Relaxed surfaces of CsB18Ti18N6O6 (P-62m)

Miller indices refer to the conventional cell with roughly a = 5.2 Å, c = 21.6 Å. A slab's termination, or an adsorbate's site, needn't be the most stable one. Unless it was free, the lattice is the bulk crystal's, which may come from another functional.

A (10-10) slab (54 B, 3 Cs, 18 N, 18 O and 54 Ti atoms), relaxed in r2SCAN+rVV10:
147
Lattice="5.1976 0 0 0 21.61 0 0 0 28.3947" pbc="T T F"
Ti 1.679 1.601 8.145
Ti 1.679 20.009 8.145
B 3.439 0 8.157
B 5.124 0 8.157
B 5.119 3.175 8.191
B 3.426 3.251 8.171
O 2.025 8.247 8.244
O 2.025 13.363 8.244
B 3.426 18.359 8.171
B 5.119 18.435 8.191
Ti 1.579 4.722 8.273
N 0.031 6.128 8.296
N 0.031 15.482 8.296
Ti 1.579 16.888 8.273
Ti 3.638 7.243 8.467
Ti 3.638 14.367 8.467
Ti 1.038 7.337 9.513
Ti 1.038 14.273 9.513
B 0.821 0 9.632
B 2.553 0 9.63
Ti 4.285 1.599 9.632
N 2.612 6.039 9.641
N 2.612 15.571 9.641
Ti 4.285 20.011 9.632
B 2.554 3.147 9.663
B 0.821 3.171 9.677
Ti 4.314 4.791 9.674
O 4.45 8.29 9.742
O 4.45 13.32 9.742
Ti 4.314 16.819 9.674
B 0.821 18.439 9.677
B 2.554 18.463 9.663
Cs 2.687 10.805 9.945
B 3.421 0 11.166
B 5.162 0 11.165
Ti 1.697 1.592 11.185
B 5.161 3.148 11.19
B 3.428 3.191 11.184
Ti 1.705 4.815 11.194
N 0.006 6.051 11.221
O 1.765 8.229 11.219
O 1.765 13.381 11.219
N 0.006 15.559 11.221
Ti 1.705 16.795 11.194
B 3.428 18.419 11.184
B 5.161 18.462 11.19
Ti 1.697 20.018 11.185
Ti 3.512 7.167 11.257
Ti 3.512 14.443 11.257
B 0.829 0 12.682
B 2.565 0 12.683
Ti 4.298 1.595 12.695
B 0.837 3.192 12.691
B 2.569 3.159 12.692
Ti 4.311 4.785 12.717
N 2.59 6.054 12.707
Ti 0.885 7.255 12.655
O 4.347 8.246 12.721
O 4.347 13.364 12.721
Ti 0.885 14.355 12.655
N 2.59 15.556 12.707
Ti 4.311 16.825 12.717
B 0.837 18.418 12.691
B 2.569 18.451 12.692
Ti 4.298 20.015 12.695
B 3.429 0 14.197
B 5.167 0 14.197
Ti 1.701 1.596 14.197
B 3.434 3.194 14.197
B 5.17 3.157 14.197
Ti 1.713 4.811 14.197
N 5.192 6.067 14.197
Ti 3.476 7.246 14.197
O 1.738 8.233 14.197
Cs 0.041 10.805 14.197
O 1.738 13.377 14.197
Ti 3.476 14.364 14.197
N 5.192 15.543 14.197
Ti 1.713 16.799 14.197
B 3.434 18.416 14.197
B 5.17 18.453 14.197
Ti 1.701 20.014 14.197
B 0.829 0 15.713
B 2.565 0 15.712
Ti 4.298 1.595 15.7
B 0.837 3.192 15.704
B 2.569 3.159 15.703
Ti 4.311 4.785 15.678
N 2.59 6.054 15.687
Ti 0.885 7.255 15.74
O 4.347 8.246 15.674
O 4.347 13.364 15.674
Ti 0.885 14.355 15.74
N 2.59 15.556 15.687
Ti 4.311 16.825 15.678
B 0.837 18.418 15.704
B 2.569 18.451 15.703
Ti 4.298 20.015 15.7
Ti 3.512 7.167 17.138
Ti 3.512 14.443 17.138
B 3.421 0 17.229
B 5.162 0 17.229
Ti 1.697 1.592 17.21
B 5.161 3.148 17.204
B 3.428 3.191 17.211
Ti 1.705 4.815 17.201
N 0.006 6.051 17.173
O 1.765 8.229 17.176
O 1.765 13.381 17.176
N 0.006 15.559 17.173
Ti 1.705 16.795 17.201
B 3.428 18.419 17.211
B 5.161 18.462 17.204
Ti 1.697 20.018 17.21
Cs 2.687 10.805 18.449
B 2.554 3.147 18.732
B 0.821 3.171 18.718
Ti 4.314 4.791 18.721
O 4.45 8.29 18.653
O 4.45 13.32 18.653
Ti 4.314 16.819 18.721
B 0.821 18.439 18.718
B 2.554 18.463 18.732
B 0.821 0 18.762
B 2.553 0 18.764
Ti 4.285 1.599 18.762
N 2.612 6.039 18.754
N 2.612 15.571 18.754
Ti 4.285 20.011 18.762
Ti 1.038 7.337 18.881
Ti 1.038 14.273 18.881
Ti 3.638 7.243 19.928
Ti 3.638 14.367 19.928
Ti 1.579 4.722 20.122
N 0.031 6.128 20.099
N 0.031 15.482 20.099
Ti 1.579 16.888 20.122
B 3.439 0 20.238
B 5.124 0 20.238
Ti 1.679 1.601 20.249
B 5.119 3.175 20.203
B 3.426 3.251 20.224
O 2.025 8.247 20.15
O 2.025 13.363 20.15
B 3.426 18.359 20.224
B 5.119 18.435 20.203
Ti 1.679 20.009 20.249

A (20-21) slab (90 B, 5 Cs, 30 N, 30 O and 90 Ti atoms), relaxed in r2SCAN+rVV10 with the first 94 atoms held:
245
Lattice="5.1976 0 0 2.5988 43.4537 0 0 0 28.5376" pbc="T T F"
O 4.328 7.764 12.143
N 2.599 36.759 12.145
Ti 1.733 22.787 12.199
Ti 4.331 38.011 12.276
Cs 2.599 10.281 12.405
B 3.465 24.391 12.366
B 5.198 24.363 12.363
B 6.064 39.624 12.444
B 2.599 39.652 12.447
Ti 1.733 26.004 12.534
Ti 4.331 41.227 12.611
O 4.328 12.798 12.667
N 5.198 27.256 12.664
Ti 0.86 13.794 12.771
Ti 3.468 28.417 12.78
B 2.599 42.832 12.778
B 6.064 42.832 12.778
Ti 1.733 0.983 12.945
N 2.599 14.953 12.892
O 6.932 29.412 12.892
Ti 4.331 16.207 13.022
B 3.465 2.586 13.112
B 5.198 2.559 13.109
B 2.599 17.847 13.193
B 6.064 17.82 13.19
Ti 1.733 4.199 13.28
N 5.198 5.452 13.411
Ti 4.331 19.423 13.357
O 6.932 34.446 13.416
Ti 3.468 6.612 13.537
B 2.599 21.027 13.524
B 6.064 21.027 13.524
Ti 3.468 35.443 13.511
O 1.734 7.609 13.632
N 5.198 36.603 13.638
Ti 4.331 22.632 13.691
Ti 6.93 37.856 13.768
B 2.599 24.208 13.855
B 6.064 24.235 13.858
B 3.465 39.469 13.936
B 5.198 39.496 13.939
Ti 4.331 25.848 14.026
Ti 6.93 41.072 14.103
O 1.734 12.642 14.156
N 2.599 27.102 14.157
Ti 3.468 13.638 14.269
Ti 6.057 28.261 14.278
B 3.465 42.677 14.27
B 5.198 42.677 14.27
Ti 4.331 0.827 14.438
N 5.198 14.799 14.384
O 4.328 29.257 14.381
Ti 1.733 16.051 14.514
B 0.866 2.431 14.604
B 2.599 2.403 14.602
Cs 2.599 31.774 14.643
B 3.465 17.664 14.682
B 5.198 17.692 14.685
Ti 4.331 4.044 14.773
Ti 1.733 19.268 14.849
N 2.599 5.296 14.903
O 4.328 34.291 14.906
Ti 0.87 6.457 15.018
B 3.465 20.872 15.017
B 5.198 20.872 15.017
Ti 6.057 35.287 15.009
O 4.333 7.452 15.131
N 2.599 36.447 15.13
Ti 1.733 22.477 15.184
B 5.198 24.052 15.348
Ti 4.331 37.7 15.261
B 3.465 24.08 15.351
B 2.599 39.34 15.431
B 6.064 39.313 15.429
Ti 1.733 25.693 15.518
N 5.198 26.945 15.649
Ti 4.331 40.917 15.596
O 4.333 12.486 15.655
Ti 0.87 13.483 15.75
Ti 3.468 28.105 15.776
B 2.599 42.521 15.763
B 6.064 42.521 15.763
Ti 1.732 0.672 15.93
N 2.599 14.643 15.876
O 6.932 29.102 15.871
Ti 4.331 15.896 16.007
B 5.198 2.248 16.094
B 3.465 2.275 16.097
B 2.599 17.536 16.178
B 6.064 17.509 16.175
Ti 1.732 3.888 16.265
Ti 4.331 19.112 16.342
N 5.198 5.142 16.395
O 6.932 34.136 16.395
O 2.031 13.336 8.165
Ti 3.663 14.228 8.549
N 5.249 15.363 8.527
Ti 1.591 16.761 8.641
B 3.449 18.252 8.692
B 5.142 18.327 8.723
Ti 1.702 19.899 8.847
B 3.468 21.5 9.025
B 5.151 21.503 9.025
O 4.641 34.909 8.978
Ti 1.706 23.095 9.181
N 2.648 37.022 9.243
Ti 6.246 35.9 9.294
B 3.447 24.738 9.369
B 5.14 24.661 9.38
Ti 4.192 38.432 9.37
B 6.054 39.901 9.442
B 2.551 39.977 9.468
Ti 1.066 13.975 9.566
Ti 1.595 26.196 9.614
Ti 4.308 41.553 9.603
O 4.456 13.084 9.72
N 2.628 15.299 9.848
N 5.213 27.59 9.763
B 6.071 43.142 9.782
B 7.756 43.143 9.78
Ti 1.706 1.279 9.932
O 1.99 29.694 9.903
Ti 4.333 16.556 10.008
Ti 3.601 28.682 10.04
B 5.14 2.844 10.124
B 3.444 2.925 10.116
B 2.578 18.193 10.183
B 6.043 18.165 10.198
Ti 1.576 4.376 10.343
Ti 4.312 19.748 10.322
Ti 3.648 35.689 10.341
Cs 5.475 32.254 10.432
O 7.054 34.721 10.443
N 5.201 5.767 10.508
B 2.582 21.344 10.488
B 6.048 21.345 10.491
O 1.962 7.853 10.641
N 5.229 36.961 10.592
Ti 3.569 6.842 10.747
Ti 4.313 22.947 10.659
Ti 6.935 38.204 10.748
B 2.581 24.488 10.843
B 6.045 24.518 10.859
B 3.451 39.813 10.945
B 5.183 39.841 10.935
Ti 4.325 26.134 11.006
N 2.61 27.369 11.104
Ti 6.208 28.64 11.121
Ti 6.916 41.393 11.072
O 1.758 12.986 11.193
B 5.185 42.99 11.247
Ti 3.5 14 11.333
B 3.453 42.99 11.25
Ti 4.314 1.136 11.407
N 5.201 15.137 11.432
O 4.433 29.62 11.407
Ti 1.719 16.366 11.529
B 0.846 2.708 11.606
B 2.578 2.68 11.59
Ti 4.319 4.319 11.745
B 3.453 17.983 11.69
B 5.187 18.029 11.704
N 2.593 5.562 11.844
Ti 0.98 6.832 11.854
Ti 1.726 19.588 11.865
O 4.363 34.617 11.928
B 3.453 21.186 12.013
B 5.193 21.188 12.013
Ti 6.103 35.65 12.104
Ti 3.495 6.262 16.441
B 2.595 20.71 16.527
B 6.052 20.711 16.528
O 1.753 7.274 16.615
Ti 4.324 22.31 16.677
Ti 3.583 35.085 16.687
N 5.188 36.349 16.69
Cs 5.235 9.799 16.786
B 2.587 23.868 16.838
Ti 6.917 37.584 16.79
B 6.051 23.911 16.852
B 3.445 39.195 16.936
Ti 4.323 25.531 17.016
B 5.177 39.223 16.95
O 1.834 12.282 17.135
N 2.611 26.763 17.126
Ti 6.912 40.764 17.134
Ti 6.104 27.875 17.207
O 4.357 28.929 17.349
B 3.453 42.365 17.291
B 5.185 42.366 17.293
Ti 3.619 13.227 17.434
N 5.215 14.519 17.437
Ti 4.317 0.508 17.469
Ti 1.732 15.764 17.532
B 0.853 2.091 17.596
B 2.584 2.062 17.607
B 3.448 17.38 17.681
B 5.182 17.408 17.697
Ti 4.337 3.702 17.794
Ti 6.169 35.079 17.78
Ti 1.715 18.952 17.882
N 2.636 4.95 17.953
B 3.45 20.55 18.049
O 4.564 34.058 17.96
N 2.6 36.14 18.044
O 4.454 7.181 18.09
B 5.181 20.55 18.052
Ti 1.063 6.233 18.226
Ti 1.712 22.149 18.22
Ti 4.179 37.525 18.195
B 3.442 23.727 18.345
B 5.175 23.697 18.357
B 6.044 38.974 18.424
B 2.541 39.056 18.419
Ti 1.025 13.214 18.51
Ti 1.73 25.338 18.539
O 4.609 12.207 18.629
Ti 4.307 40.623 18.609
N 5.22 26.575 18.696
Cs 5.286 31.27 18.707
N 2.627 14.309 18.772
O 1.858 28.846 18.828
B 2.558 42.207 18.761
B 6.071 42.211 18.758
Ti 1.707 0.35 18.937
Ti 4.197 15.7 18.925
Ti 3.637 27.848 18.937
B 5.15 1.925 19.072
B 3.456 2 19.096
Ti 1.59 3.476 19.171
B 2.544 17.237 19.159
B 6.049 17.159 19.171
N 5.242 4.881 19.287
Ti 3.655 6.025 19.251
Ti 4.305 18.8 19.36
B 2.553 20.396 19.517
B 6.067 20.396 19.516
O 2.028 6.916 19.626
Ti 4.302 21.99 19.693
B 2.54 23.568 19.822
B 6.044 23.639 19.852
Ti 4.195 25.118 19.907
N 2.636 26.531 20.04
Ti 6.238 27.662 19.981
O 4.631 28.663 20.283

A (10-11) slab (54 B, 3 Cs, 18 N, 18 O and 54 Ti atoms), relaxed in r2SCAN+rVV10 with the first 52 atoms held:
147
Lattice="5.1976 0 0 2.5988 22.0738 0 0 0 29.4948" pbc="T T F"
O 1.734 7.488 12.489
N 2.599 14.872 12.491
Ti 4.331 0.661 12.597
Ti 4.331 16.105 12.748
B 0.866 2.239 12.925
B 2.599 2.213 12.92
B 2.599 17.72 13.085
B 6.064 17.693 13.079
Ti 4.331 3.827 13.256
Ti 4.331 19.271 13.408
N 2.599 5.061 13.513
O 1.734 12.443 13.521
Ti 3.468 13.425 13.717
B 2.599 20.85 13.737
B 6.064 20.85 13.737
Ti 0.86 6.202 13.751
O 4.328 7.183 13.955
N 5.198 14.566 13.96
Ti 1.733 0.355 14.065
Ti 6.93 15.799 14.217
B 3.465 1.934 14.394
B 5.198 1.907 14.389
Cs 2.599 9.66 14.471
B 3.465 17.387 14.548
B 5.198 17.414 14.553
Ti 1.733 3.521 14.725
Ti 6.93 18.965 14.877
N 5.198 4.754 14.982
O 4.328 12.137 14.987
Ti 3.468 5.895 15.225
Ti 6.057 13.118 15.191
B 3.465 20.544 15.205
B 5.198 20.544 15.206
O 1.734 6.877 15.421
N 2.599 14.259 15.429
Ti 4.331 0.049 15.535
Ti 4.331 15.493 15.686
B 0.866 1.628 15.863
B 2.599 1.601 15.858
B 2.599 17.107 16.022
B 6.064 17.081 16.017
Ti 4.331 3.215 16.194
Ti 4.331 18.659 16.345
N 2.599 4.448 16.451
O 1.734 11.832 16.453
Ti 0.87 5.592 16.683
Ti 3.468 12.811 16.666
B 2.599 20.238 16.674
B 6.064 20.238 16.674
O 4.333 6.57 16.896
N 5.198 13.954 16.898
Ti 4.331 21.817 17.003
Ti 1.699 1.636 8.259
B 3.435 3.13 8.503
B 5.135 3.052 8.503
Ti 6.968 17.104 8.491
B 3.461 18.558 8.658
B 5.167 18.558 8.671
Ti 1.583 4.627 8.926
Ti 6.904 20.161 8.974
N 5.225 5.97 9.205
O 4.505 13.372 9.193
B 3.462 21.845 9.294
B 5.166 21.841 9.289
Ti 6.019 14.383 9.5
N 2.574 15.547 9.49
Ti 4.309 1.249 9.642
Ti 3.614 7.036 9.587
O 2.002 8.071 9.551
Ti 4.294 16.773 9.855
B 0.834 2.821 9.99
B 2.574 2.793 9.972
B 6.055 18.328 10.137
B 2.587 18.373 10.149
Ti 4.318 4.392 10.265
Cs 5.352 10.619 10.271
Ti 4.328 19.906 10.388
N 2.602 5.63 10.508
O 1.767 13.082 10.581
Ti 3.456 14.097 10.617
Ti 1.025 6.927 10.666
B 2.591 21.459 10.742
B 6.048 21.461 10.744
O 4.442 7.829 11.037
N 5.199 15.214 11.037
Ti 1.72 0.962 11.137
Ti 6.917 16.457 11.32
B 3.451 2.535 11.456
B 5.18 2.492 11.455
B 3.463 18.012 11.608
B 5.194 18.054 11.624
Ti 1.711 4.135 11.784
Ti 6.925 19.597 11.927
N 5.202 5.347 12.056
O 4.355 12.767 12.071
B 3.458 21.152 12.246
B 5.194 21.154 12.249
Ti 3.49 6.455 12.298
Ti 6.054 13.733 12.291
Ti 6.928 15.211 17.146
B 3.455 1.32 17.333
B 5.189 1.278 17.316
B 3.457 16.776 17.486
B 5.198 16.812 17.49
Ti 1.72 2.913 17.663
Ti 6.924 18.365 17.844
N 5.206 4.129 17.888
O 4.316 11.566 17.901
Ti 6.043 12.535 18.035
Ti 3.495 5.244 18.105
B 3.457 19.935 18.178
B 5.189 19.94 18.181
O 1.757 6.251 18.346
N 2.581 13.69 18.383
Ti 6.916 21.516 18.507
Ti 4.324 14.898 18.619
B 0.844 0.996 18.799
B 2.584 0.969 18.808
Cs 5.069 8.778 18.817
B 2.596 16.513 18.979
B 6.055 16.461 18.969
Ti 4.334 2.575 19.145
Ti 4.325 18.015 19.286
N 2.625 3.796 19.442
O 1.721 11.203 19.366
B 2.572 19.628 19.704
B 6.064 19.625 19.701
Ti 1.065 5.064 19.845
O 4.461 6.005 19.802
Ti 3.434 12.226 19.795
N 5.212 13.354 19.775
Ti 4.306 21.245 19.999
Ti 1.752 14.594 20.109
B 5.138 0.68 20.25
B 3.454 0.748 20.283
B 3.48 16.144 20.415
B 5.157 16.168 20.412
Ti 1.593 2.232 20.497
Ti 6.904 17.673 20.747
N 5.244 3.595 20.756
Ti 3.658 4.73 20.848
O 4.398 11.034 20.848
Ti 6.013 11.991 20.784
B 3.55 19.315 20.999
B 5.089 19.318 21.003
N 2.353 13.049 21.154
O 2.028 5.597 21.298

A (10-11) slab (54 B, 3 Cs, 18 N, 18 O and 54 Ti atoms), relaxed in r2SCAN+rVV10 with the first 75 atoms held:
147
Lattice="5.1976 0 0 2.5988 22.0738 0 0 0 31.5088" pbc="T T F"
Ti 6.93 18.965 12.486
N 5.198 4.754 12.591
O 4.328 12.137 12.597
Ti 3.468 5.895 12.835
Ti 6.057 13.118 12.801
B 3.465 20.544 12.815
B 5.198 20.544 12.815
O 1.734 6.877 13.03
N 2.599 14.259 13.039
Ti 4.331 0.049 13.144
Ti 4.331 15.493 13.296
B 0.866 1.628 13.473
B 2.599 1.601 13.467
B 2.599 17.107 13.632
B 6.064 17.081 13.626
Ti 4.331 3.215 13.804
Ti 4.331 18.659 13.955
N 2.599 4.448 14.06
O 1.734 11.832 14.063
Ti 0.87 5.592 14.293
Ti 3.468 12.811 14.275
B 2.599 20.238 14.284
B 6.064 20.238 14.284
O 4.333 6.57 14.505
N 5.198 13.954 14.508
Ti 4.331 21.817 14.613
Ti 6.93 15.187 14.764
B 3.465 1.322 14.942
B 5.198 1.295 14.936
B 3.465 16.775 15.095
B 5.198 16.802 15.101
Ti 1.732 2.909 15.272
Ti 6.93 18.353 15.424
N 5.198 4.143 15.529
O 4.333 11.525 15.537
Ti 6.067 12.507 15.733
Ti 3.459 5.284 15.767
B 3.465 19.932 15.753
B 5.198 19.932 15.753
O 1.729 6.265 15.971
N 2.599 13.648 15.977
Ti 6.93 21.511 16.082
Ti 4.331 14.881 16.234
B 0.866 1.016 16.411
B 2.599 0.989 16.405
Cs 5.198 8.742 16.487
B 2.599 16.496 16.57
B 6.064 16.469 16.564
Ti 4.331 2.603 16.741
Ti 4.331 18.047 16.893
N 2.599 3.836 16.998
O 1.729 11.22 17.003
Ti 0.87 4.977 17.242
Ti 3.459 12.2 17.208
B 2.599 19.626 17.222
B 6.064 19.626 17.222
O 4.333 5.959 17.437
N 5.198 13.341 17.445
Ti 4.331 21.205 17.551
Ti 1.732 14.575 17.702
B 3.465 0.71 17.879
B 5.198 0.683 17.874
B 3.465 16.163 18.033
B 5.198 16.189 18.039
Ti 1.733 2.297 18.21
Ti 6.93 17.741 18.362
N 5.198 3.53 18.467
O 4.333 10.914 18.469
Ti 3.468 4.674 18.699
Ti 6.067 11.893 18.682
B 3.465 19.32 18.691
B 5.198 19.32 18.691
O 1.734 5.652 18.912
N 2.599 13.036 18.914
Ti 6.93 20.899 19.02
O 2.035 13.121 8.18
Ti 3.666 13.976 8.647
N 5.252 15.107 8.738
Ti 6.79 16.485 8.992
B 3.455 17.965 9.198
B 5.145 18.036 9.235
Ti 6.904 19.589 9.521
Ti 6.267 13.624 9.637
O 4.457 12.714 9.699
B 3.471 21.164 9.864
B 5.152 21.166 9.869
N 2.628 14.912 10.048
Ti 4.305 0.668 10.177
Ti 4.337 16.14 10.339
B 2.535 2.201 10.532
B 0.844 2.285 10.53
B 6.045 17.727 10.684
B 2.582 17.754 10.673
Ti 4.153 3.736 10.937
Ti 4.316 19.287 10.973
N 2.58 5.064 11.233
O 1.768 12.46 11.153
B 2.586 20.86 11.305
B 6.051 20.86 11.308
Ti 3.503 13.475 11.387
Ti 1.713 0.364 11.637
Ti 0.883 6.126 11.571
O 4.522 7.114 11.581
N 5.208 14.586 11.604
Ti 6.919 15.799 11.826
B 3.44 1.907 11.986
B 5.174 1.892 11.969
Cs 2.82 9.688 11.951
B 3.455 17.393 12.15
B 5.189 17.436 12.169
Ti 1.712 3.495 12.301
Ti 4.312 14.299 19.203
B 2.59 0.353 19.337
B 0.856 0.395 19.355
B 2.576 15.899 19.536
B 6.04 15.884 19.52
Ti 4.32 1.992 19.681
N 2.607 3.206 19.908
Ti 3.497 11.678 19.932
Ti 4.313 17.426 19.869
O 1.945 10.679 19.974
Ti 0.893 4.313 20.123
B 2.586 19.004 20.2
B 6.051 19.003 20.198
N 5.18 12.726 20.279
O 4.354 5.347 20.362
Ti 4.315 20.577 20.533
Ti 6.759 14.056 20.566
Cs 2.518 7.8 20.696
B 5.179 0.033 20.831
B 3.445 0.061 20.822
B 3.443 15.504 20.976
B 5.136 15.589 20.975
Ti 1.736 1.651 21.168
Ti 6.905 17.123 21.328
N 5.226 2.869 21.459
B 3.47 18.699 21.641
B 5.152 18.698 21.639
O 1.865 5.098 21.814
Ti 3.665 4.13 21.863
Ti 6.904 20.272 21.983
B 5.144 21.827 22.273
B 3.453 21.895 22.307
Ti 4.194 1.296 22.515
N 2.643 2.676 22.779
Ti 1.06 3.814 22.856
O 4.632 4.683 23.316

A (20-21) slab (90 B, 5 Cs, 30 N, 30 O and 90 Ti atoms), relaxed in r2SCAN+rVV10 with the first 88 atoms held:
245
Lattice="5.1976 0 0 2.5988 43.4537 0 0 0 27.4954" pbc="T T F"
Cs 2.599 10.281 11.715
Ti 1.733 26.004 11.844
B 6.064 39.624 11.754
B 2.599 39.652 11.757
Ti 4.331 41.227 11.921
O 4.328 12.798 11.977
N 5.198 27.256 11.974
Ti 0.86 13.794 12.081
Ti 3.468 28.417 12.09
B 2.599 42.832 12.088
B 6.064 42.832 12.088
N 2.599 14.953 12.202
O 6.932 29.412 12.202
Ti 1.733 0.983 12.255
Ti 4.331 16.207 12.332
B 3.465 2.586 12.422
B 5.198 2.559 12.419
B 2.599 17.847 12.503
B 6.064 17.82 12.5
Ti 1.733 4.199 12.59
N 5.198 5.452 12.721
Ti 4.331 19.423 12.667
O 6.932 34.446 12.726
Ti 3.468 6.612 12.847
B 2.599 21.027 12.834
B 6.064 21.027 12.834
Ti 3.468 35.443 12.821
O 1.734 7.609 12.942
N 5.198 36.603 12.948
Ti 4.331 22.632 13.001
Ti 6.93 37.856 13.078
B 2.599 24.208 13.165
B 6.064 24.235 13.168
B 3.465 39.469 13.246
B 5.198 39.496 13.249
Ti 4.331 25.848 13.336
Ti 6.93 41.072 13.413
O 1.734 12.642 13.466
N 2.599 27.102 13.467
Ti 3.468 13.638 13.579
Ti 6.057 28.261 13.588
B 3.465 42.677 13.58
B 5.198 42.677 13.58
Ti 4.331 0.827 13.748
N 5.198 14.799 13.694
O 4.328 29.257 13.691
Ti 1.733 16.051 13.824
B 0.866 2.431 13.914
B 2.599 2.403 13.912
B 3.465 17.664 13.992
B 5.198 17.692 13.995
Cs 2.599 31.774 13.953
Ti 4.331 4.044 14.083
N 2.599 5.296 14.213
Ti 1.733 19.268 14.159
O 4.328 34.291 14.216
Ti 0.87 6.457 14.328
B 3.465 20.872 14.327
B 5.198 20.872 14.327
Ti 6.057 35.287 14.319
O 4.333 7.452 14.441
N 2.599 36.447 14.44
Ti 1.733 22.477 14.493
Ti 4.331 37.7 14.571
B 3.465 24.08 14.661
B 5.198 24.052 14.658
B 2.599 39.34 14.741
B 6.064 39.313 14.739
Ti 1.733 25.693 14.828
Ti 4.331 40.917 14.906
O 4.333 12.486 14.965
N 5.198 26.945 14.959
Ti 0.87 13.483 15.06
Ti 3.468 28.105 15.086
B 2.599 42.521 15.073
B 6.064 42.521 15.073
Ti 1.732 0.672 15.24
N 2.599 14.643 15.186
O 6.932 29.102 15.181
Ti 4.331 15.896 15.317
B 5.198 2.248 15.404
B 3.465 2.275 15.407
B 2.599 17.536 15.488
B 6.064 17.509 15.485
Ti 1.732 3.888 15.575
N 5.198 5.142 15.705
Ti 4.331 19.112 15.652
O 6.932 34.136 15.705
Ti 1.706 19.963 8.244
B 3.46 21.416 8.335
B 5.152 21.415 8.339
O 4.653 34.903 8.296
N 2.331 5.907 8.389
O 4.378 7.889 8.437
Ti 1.706 23.098 8.502
Ti 6.257 35.904 8.607
N 2.657 37.024 8.557
Ti 0.825 7.032 8.657
B 5.136 24.646 8.683
B 3.44 24.724 8.674
Ti 4.205 38.431 8.688
B 6.057 39.908 8.748
B 2.551 39.982 8.778
Ti 1.582 26.187 8.918
Ti 4.312 41.556 8.909
O 4.603 13.211 8.953
N 5.21 27.578 9.07
B 6.08 43.147 9.098
B 7.76 43.15 9.087
Ti 1.716 1.284 9.232
O 1.985 29.681 9.207
Ti 1.031 14.102 9.315
N 2.635 15.253 9.304
Ti 3.596 28.674 9.342
B 3.49 2.89 9.447
B 5.149 2.875 9.439
Ti 4.185 16.572 9.445
B 2.558 18.237 9.506
B 6.045 18.184 9.48
Ti 1.747 4.49 9.575
Ti 3.448 6.882 9.65
Ti 3.658 35.684 9.648
Ti 4.31 19.718 9.677
N 5.216 5.753 9.797
B 2.581 21.341 9.819
B 6.043 21.341 9.822
Cs 5.521 32.254 9.803
O 7.071 34.725 9.763
Ti 4.307 22.923 9.941
N 5.231 36.972 9.902
O 1.739 7.928 9.995
Ti 6.94 38.211 10.06
B 2.573 24.481 10.15
B 6.036 24.506 10.167
B 5.188 39.848 10.243
Ti 4.32 26.121 10.311
B 3.453 39.816 10.253
Ti 3.633 13.868 10.368
N 2.608 27.362 10.412
Ti 6.202 28.626 10.431
Ti 6.921 41.396 10.389
O 1.834 12.922 10.481
B 3.458 42.997 10.56
B 5.189 42.994 10.558
Ti 4.324 1.133 10.737
N 5.219 15.147 10.652
O 4.424 29.612 10.707
Ti 1.736 16.404 10.802
B 0.859 2.738 10.899
B 2.597 2.686 10.898
B 3.445 17.997 10.995
B 5.188 18.024 10.989
Ti 4.324 4.331 11.102
N 2.577 5.554 11.211
Ti 1.717 19.589 11.183
O 4.365 34.624 11.242
B 3.453 21.185 11.332
B 5.188 21.183 11.333
Ti 0.822 6.755 11.439
Ti 6.106 35.672 11.392
O 4.303 7.722 11.458
Ti 1.721 22.78 11.506
N 2.615 36.783 11.473
Ti 4.328 38.012 11.578
B 5.185 24.338 11.668
B 3.452 24.385 11.667
Ti 3.49 6.266 15.775
B 2.596 20.709 15.838
B 6.056 20.713 15.838
Ti 3.489 35.179 15.786
O 1.764 7.283 15.926
N 5.206 36.314 15.913
Ti 4.326 22.302 15.989
Cs 5.232 9.796 16.093
B 2.594 23.864 16.147
Ti 6.916 37.557 16.075
B 6.059 23.904 16.159
Ti 4.318 25.483 16.291
B 3.449 39.179 16.256
B 5.178 39.226 16.255
N 2.605 26.743 16.446
Ti 6.92 40.784 16.406
O 1.826 12.288 16.453
B 3.45 42.374 16.596
B 5.192 42.377 16.598
Ti 3.619 13.232 16.747
Ti 6.051 27.846 16.725
O 4.367 28.922 16.705
Ti 4.319 0.516 16.767
N 5.217 14.516 16.752
Ti 1.733 15.763 16.846
B 0.853 2.094 16.906
B 2.586 2.066 16.917
B 3.449 17.38 16.991
B 5.182 17.407 17.005
Ti 4.339 3.704 17.089
Ti 1.717 18.953 17.2
O 4.438 33.908 17.162
N 2.633 4.947 17.254
O 4.459 7.183 17.401
B 3.455 20.546 17.357
B 5.184 20.55 17.362
Cs 6.127 31.341 17.403
Ti 6.212 34.891 17.445
Ti 1.06 6.234 17.532
N 2.597 36.173 17.468
Ti 1.727 22.153 17.551
Ti 4.306 37.384 17.555
B 3.457 23.731 17.661
B 5.184 23.683 17.653
Ti 1.024 13.215 17.83
Ti 1.686 25.319 17.759
B 2.552 39.098 17.8
B 6.042 39.073 17.789
O 4.607 12.211 17.945
Ti 3.415 27.734 17.899
N 5.166 26.556 18.02
Ti 4.302 40.672 17.953
N 2.629 14.31 18.089
O 1.884 28.708 18.145
B 2.551 42.219 18.066
B 6.075 42.223 18.063
Ti 4.192 15.701 18.244
Ti 1.71 0.366 18.256
B 5.147 1.926 18.377
B 3.457 2.001 18.409
Ti 1.597 3.486 18.472
B 2.548 17.237 18.472
B 6.051 17.156 18.476
Ti 3.611 34.839 18.529
N 5.243 4.878 18.597
Ti 3.656 6.019 18.562
Ti 4.308 18.795 18.667
O 7.189 33.844 18.662
B 2.559 20.402 18.828
B 6.074 20.411 18.821
N 5.223 35.949 18.802
O 2.028 6.911 18.933
Ti 6.767 37.294 18.908
Ti 4.304 21.979 18.999
B 2.559 23.7 19.135
B 6.067 23.683 19.142
B 3.497 38.805 19.143
B 5.051 38.883 19.115
Ti 4.372 25.12 19.186
